Relaxed point defects in Mg2Cd2TeSe3 (C2)

Each is one defect in a periodic cell, named by the atoms that it adds and removes. Nearby atoms may have rearranged, and its site needn't be the most stable one. Unless it was free, the lattice is the bulk crystal's, which may come from another functional.

P in place of one Se atom (Cd12Mg12PSe17Te6, charge +1), relaxed in r2SCAN+rVV10:
48
Lattice="4.1003 -9.1919 5.4937 4.1003 9.1919 5.4937 -5.4714 0 10.9702" pbc="T T T"
Mg 0.773 -0.043 2.419
Se 1.294 -1.906 4.086
Te 4.104 -4.652 5.578
Cd 1.853 -0.307 6.119
Cd 1.952 -6.346 6.2
Cd 2.078 6.148 6.238
Se -0.017 1.435 6.849
Mg 4.78 -2.964 7.685
Mg -1.95 -0.014 7.697
Mg 4.864 3.229 7.753
Se 2.684 4.387 8.142
Se 2.751 -7.832 8.232
Se 2.687 -1.646 8.217
Mg 0.622 -3.03 8.841
Mg 0.666 2.961 8.768
Se 5.437 1.463 9.469
Se -1.191 4.576 9.544
Se 5.424 -4.484 9.623
Se -1.265 -1.489 9.67
Cd 3.497 -6.259 10.209
Cd 3.39 -0.109 10.256
Cd 3.34 5.783 10.321
Te 1.385 -4.619 10.965
Te 1.291 1.527 11.021
Te 1.416 7.694 10.975
Cd -0.721 -6.326 11.61
Cd -0.728 6.12 11.706
Cd -0.824 -0.084 11.967
Se 4.118 -1.518 12.391
Se 4.079 4.463 12.489
Mg 2.234 -3.077 13.084
Mg 2.053 3.059 13.171
P -2.525 1.249 13.337
Se 0.024 -7.844 13.674
Se 0.077 -1.915 13.701
Se 0.083 4.603 13.725
Mg -2.157 3.56 14.109
Mg -2.076 -3.147 14.296
Mg 4.75 0.048 14.312
Se 2.692 1.403 15.023
Cd 0.678 -5.893 15.232
Cd 0.739 -0.292 15.655
Te -1.646 1.258 15.776
Cd 0.808 6.122 15.766
Te -1.266 7.81 16.531
Se 1.366 4.483 17.825
Se 1.309 -1.546 17.92
Mg 2.012 0.049 19.815

P in place of one Se atom (Cd12Mg12PSe17Te6, charge +3), relaxed in r2SCAN+rVV10:
48
Lattice="4.1003 -9.1919 5.4937 4.1003 9.1919 5.4937 -5.4714 0 10.9702" pbc="T T T"
Mg 0.352 0.025 2.369
Se 1.371 -1.556 4.033
Te 4.012 1.501 5.513
Te 4.07 -4.499 5.559
Cd 1.981 -6.295 6.078
Cd 1.905 -0.194 6.248
Cd 1.738 5.942 6.485
Se 0.006 1.49 6.981
Mg 4.918 -2.897 7.664
Mg 4.825 3.014 7.678
Mg -1.799 -0.09 7.823
Se 2.765 -1.707 8.213
Se 2.634 -7.581 8.297
Se 2.808 4.466 8.32
Mg 0.883 -3.328 8.725
Mg 0.713 3.086 8.834
Se -1.149 -1.975 9.376
Se 5.478 1.383 9.533
Se -1.095 4.822 9.452
Se 5.486 -4.453 9.647
Cd 3.315 -0.068 10.194
Cd 3.578 -6.243 10.365
Cd 3.469 6.054 10.355
Te 1.066 1.401 10.964
Te 1.43 7.843 11.047
Te 1.487 -4.587 11.136
Cd -0.855 -5.959 11.268
P -3.52 0.244 11.329
Cd -0.967 -0.474 11.528
Cd -0.658 6.17 11.713
Se 4.06 4.406 12.337
Se 4.127 -1.363 12.394
Mg 2.057 2.953 12.994
Mg 2.133 -2.774 13.131
Se -0.013 4.369 13.541
Se -0.054 -1.638 13.718
Mg -2.108 -3.001 14.294
Mg 4.758 0.133 14.376
Se 0.353 -8.06 14.692
Mg -1.96 3.498 14.786
Se 2.678 1.465 14.989
Cd 0.781 -5.517 15.325
Cd 0.953 5.707 15.581
Cd 0.67 -0.099 15.738
Te -1.084 7.505 16.478
Se 1.426 -1.474 17.901
Se 1.332 4.495 17.948
Mg 2.015 -0.015 19.888

P in place of one Se atom (Cd12Mg12PSe17Te6, charge +2, atomic moments summing to 0.5 μB), relaxed in r2SCAN+rVV10:
48
Lattice="4.1003 -9.1919 5.4937 4.1003 9.1919 5.4937 -5.4714 0 10.9702" pbc="T T T"
Mg 1.157 0.173 2.622
Se 1.554 4.628 4.085
Se 1.457 -1.735 4.202
Te 4.064 -4.771 5.614
Te 3.694 8.29 5.978
Cd 1.836 -6.408 6.148
Cd 2.072 -0.187 6.274
Cd 1.834 6.091 6.298
Se 0.02 1.409 6.936
Mg 4.722 3.132 7.541
P 2.86 -8.36 7.603
Mg -2.045 0.01 7.614
Mg 4.839 -3.068 7.651
Se 2.681 4.493 8.191
Se 2.763 -1.746 8.252
Mg 0.666 -3.065 8.752
Mg 0.639 3.072 8.821
Se 5.34 1.517 9.403
Se -1.276 -1.533 9.544
Se -1.362 4.506 9.532
Cd 3.411 -0.116 10.201
Cd 3.441 5.935 10.273
Cd 3.733 -5.983 10.605
Te 1.42 7.77 10.834
Te 1.31 -4.727 10.887
Te 1.358 1.564 10.986
Cd -0.698 6.073 11.573
Cd -0.765 -6.42 11.726
Cd -0.647 -0.176 11.78
Se 3.826 -1.651 12.334
Se -2.577 1.539 12.431
Se 4.06 4.484 12.412
Mg 1.947 -3.181 13.12
Mg 2.052 3.078 13.157
Se 0.055 4.611 13.695
Se -0.03 -7.891 13.789
Se -0.048 -1.77 13.783
Mg 4.641 -0.029 14.095
Mg -1.94 3.153 14.297
Mg -2.069 -3.178 14.395
Se 2.748 1.436 15.003
Cd 1.171 5.8 15.708
Cd 0.759 -6.306 15.763
Cd 0.775 -0.196 15.754
Te -1.354 1.5 16.399
Se 1.374 -1.625 17.934
Se 1.355 4.49 17.924
Mg 1.873 0.104 19.753

P in place of one Se atom (Cd24Mg24PSe35Te12, charge -1), relaxed in r2SCAN+rVV10:
96
Lattice="1.3646 9.1919 10.9788 -1.3646 9.1919 -10.9788 -13.672 6.128 -0.0172" pbc="T T T"
Mg -7.478 12.271 -8.804
Mg -14.259 15.376 -8.831
Se -9.547 13.637 -8.272
Se -2.747 10.549 -8.244
Mg -4.823 9.194 -7.68
Mg -11.639 12.301 -7.695
Se -6.812 10.636 -6.929
Se -13.656 13.7 -6.936
Cd -1.988 5.982 -6.216
Cd -8.84 9.048 -6.207
Cd -1.975 12.102 -6.245
Cd -8.853 15.165 -6.238
Te -4.106 7.66 -5.495
Te -10.948 10.736 -5.52
Te -4.098 13.785 -5.497
Te -10.915 16.876 -5.486
Cd -6.217 12.108 -4.778
Cd -13.022 15.185 -4.818
Se -1.396 4.514 -4.069
Se -8.236 7.58 -4.06
Se -1.39 10.646 -4.07
Se -8.239 13.705 -4.073
Mg -3.382 9.203 -3.317
Mg -10.218 12.238 -3.313
Mg -3.378 15.32 -3.318
Mg -10.214 18.394 -3.315
Se -5.479 10.554 -2.757
Se -12.298 13.635 -2.779
Se -5.468 16.687 -2.755
Se -12.295 19.771 -2.749
Mg -0.705 6.127 -2.186
Mg -7.568 9.185 -2.151
Mg -0.709 12.264 -2.193
Mg -7.558 15.317 -2.195
Se -9.577 10.614 -1.451
Se -2.696 7.58 -1.448
Se -2.713 13.693 -1.439
Se -9.537 16.774 -1.432
Cd -4.732 5.989 -0.717
Cd -4.739 12.096 -0.729
Cd -11.56 15.158 -0.738
Cd -4.719 18.236 -0.729
Cd -11.543 21.352 -0.738
Cd -11.518 8.894 -0.539
Te -13.65 10.724 -0.055
Te -6.845 7.622 -0.003
Te -6.847 13.783 -0.012
Te -13.666 16.857 -0.022
Te -0.012 16.853 0.01
Te -6.825 19.916 -0.008
Cd -2.059 2.931 0.715
Cd -2.105 9.036 0.71
Cd -8.955 12.055 0.684
Cd -2.099 15.174 0.705
Cd -8.945 18.248 0.715
Cd -9.123 6.113 0.789
Se -4.112 4.503 1.418
Se -4.129 10.634 1.423
Se -10.962 13.691 1.413
Se -4.137 16.759 1.424
Se -10.962 19.854 1.413
P -10.991 7.577 1.488
Mg -6.136 9.179 2.146
Mg -12.957 12.223 2.139
Mg -6.127 15.314 2.167
Mg -12.944 18.398 2.159
Se -1.36 7.492 2.738
Se -8.195 10.57 2.747
Se -1.373 13.621 2.739
Se -8.208 16.69 2.738
Mg -10.299 9.149 3.234
Mg -3.455 6.128 3.296
Mg -3.456 12.252 3.301
Mg -10.292 15.31 3.294
Se -5.444 7.577 4.044
Se -12.274 16.775 4.036
Se -12.266 10.653 4.051
Se -5.437 13.71 4.054
Cd -0.618 9.036 4.764
Cd -7.47 12.108 4.762
Te -2.732 10.72 5.484
Te -9.565 13.804 5.489
Cd -4.851 9.039 6.193
Cd -11.677 12.108 6.186
Cd -4.852 15.175 6.213
Cd -11.669 18.232 6.207
Se -0.029 7.583 6.924
Se -6.856 10.652 6.922
Mg -2.006 12.252 7.67
Mg -8.869 15.333 7.696
Se -4.089 13.621 8.226
Se -10.94 16.722 8.233
Mg 0.675 9.2 8.803
Mg -6.192 12.28 8.801
Se -1.33 10.637 9.548
Se -8.149 13.73 9.563

P in place of one Se atom (Cd24Mg24PSe35Te12, atomic moments summing to 0.5 μB), relaxed in r2SCAN+rVV10:
96
Lattice="1.3646 9.1919 10.9788 -1.3646 9.1919 -10.9788 -13.672 6.128 -0.0172" pbc="T T T"
Mg -7.491 12.274 -8.817
Mg -14.232 15.303 -8.715
Se -9.585 13.652 -8.303
Se -2.687 10.554 -8.233
Mg -4.792 9.208 -7.677
Mg -11.628 12.245 -7.685
Se -6.79 10.655 -6.939
Se -13.628 13.652 -6.875
Cd -8.846 15.174 -6.262
Cd -2.008 5.959 -6.185
Cd -8.801 9.045 -6.225
Cd -2.004 12.109 -6.203
Te -10.955 16.87 -5.56
Te -4.101 7.668 -5.489
Te -10.915 10.717 -5.503
Te -4.104 13.804 -5.483
Cd -6.209 12.111 -4.778
Cd -13.037 15.182 -4.769
Se -8.218 7.583 -4.069
Se -1.401 10.641 -4.052
Se -8.231 13.726 -4.101
Se -1.388 4.5 -4.04
Mg -3.375 9.181 -3.296
Mg -10.222 12.288 -3.346
Mg -3.375 15.336 -3.304
Mg -10.223 18.385 -3.347
Se -5.466 16.699 -2.756
Se -12.308 19.75 -2.763
Se -5.454 10.567 -2.748
Se -12.313 13.632 -2.744
Mg -0.712 6.11 -2.156
Mg -7.54 9.2 -2.187
Mg -0.723 12.26 -2.178
Mg -7.553 15.328 -2.208
Se -9.497 10.695 -1.474
Se -9.547 16.772 -1.462
Se -2.724 7.553 -1.408
Se -2.694 13.727 -1.419
Cd -4.775 5.978 -0.703
Cd -4.724 12.123 -0.725
Cd -11.565 15.18 -0.725
Cd -4.72 18.237 -0.725
Cd -11.571 21.293 -0.737
Cd -11.392 9.027 -0.645
Te -6.914 7.635 0.011
Te -13.604 10.686 -0.013
Te -0.008 10.732 0.008
Te -6.826 13.811 -0.017
Te -6.829 19.917 -0.014
Te -13.63 23.026 0.024
Cd -9.129 5.975 0.641
Cd -2.075 2.923 0.731
Cd -2.117 9.049 0.722
Cd -8.933 12.125 0.703
Cd -2.077 15.196 0.728
Cd -8.941 18.232 0.696
Se -4.116 4.509 1.427
P -10.953 7.587 1.415
Se -4.154 10.635 1.419
Se -10.963 13.713 1.419
Se -4.112 16.779 1.428
Se -10.963 19.828 1.413
Mg -6.154 9.192 2.165
Mg -12.964 12.272 2.156
Mg -6.105 15.331 2.171
Mg -12.951 18.387 2.177
Se -1.373 7.51 2.749
Se -8.24 10.563 2.732
Se -1.371 13.627 2.746
Se -8.194 16.695 2.728
Mg -3.455 6.134 3.304
Mg -10.389 9.254 3.27
Mg -3.459 12.252 3.297
Mg -10.288 15.336 3.292
Se -5.447 7.581 4.039
Se -5.441 13.706 4.048
Se -12.327 10.698 4.079
Se -12.274 16.776 4.064
Cd -7.47 12.111 4.749
Cd -0.625 9.047 4.782
Te -2.735 10.735 5.488
Te -9.569 13.804 5.471
Cd -4.837 9.039 6.186
Cd -11.679 12.144 6.222
Cd -4.843 15.172 6.2
Cd -11.657 18.234 6.222
Se -6.864 10.632 6.888
Se -0.026 7.609 6.953
Mg -8.854 15.336 7.648
Mg -2.015 12.254 7.682
Se -4.101 13.63 8.229
Se -10.899 16.728 8.271
Mg 0.681 9.229 8.824
Mg -6.171 12.237 8.77
Se -8.176 13.664 9.478
Se -1.334 10.646 9.564
